Relaxed crystal structures

IrSi (Pnma), relaxed in LDA:
{"group": "Pnma", "cell": {"a": 5.498, "b": 3.227, "c": 6.218}, "sites": [["Ir", "4c", 0.0041, 0.25, 0.2043], ["Si", "4c", 0.1826, 0.25, 0.5635]]}

OsSi (Pm-3m), relaxed in LDA:
{"group": "Pm-3m", "cell": {"a": 2.919}, "sites": [["Os", "1a", 0, 0, 0], ["Si", "1b", 0.5, 0.5, 0.5]]}

PtSi (Pnma), relaxed in LDA:
{"group": "Pnma", "cell": {"a": 5.547, "b": 3.594, "c": 5.877}, "sites": [["Pt", "4c", 0.0028, 0.25, 0.1922], ["Si", "4c", 0.3219, 0.25, 0.9151]]}

CaSi (Pnma), no spin, relaxed in r2SCAN:
{"group": "Pnma", "cell": {"a": 8.384, "b": 3.896, "c": 5.79}, "sites": [["Ca", "4c", 0.1798, 0.25, 0.1114], ["Si", "4c", 0.0366, 0.25, 0.6128]]}

Y (Fm-3m), no spin, relaxed in r2SCAN:
{"group": "Fm-3m", "cell": {"a": 5.104}, "sites": [["Y", "4a", 0, 0, 0]]}
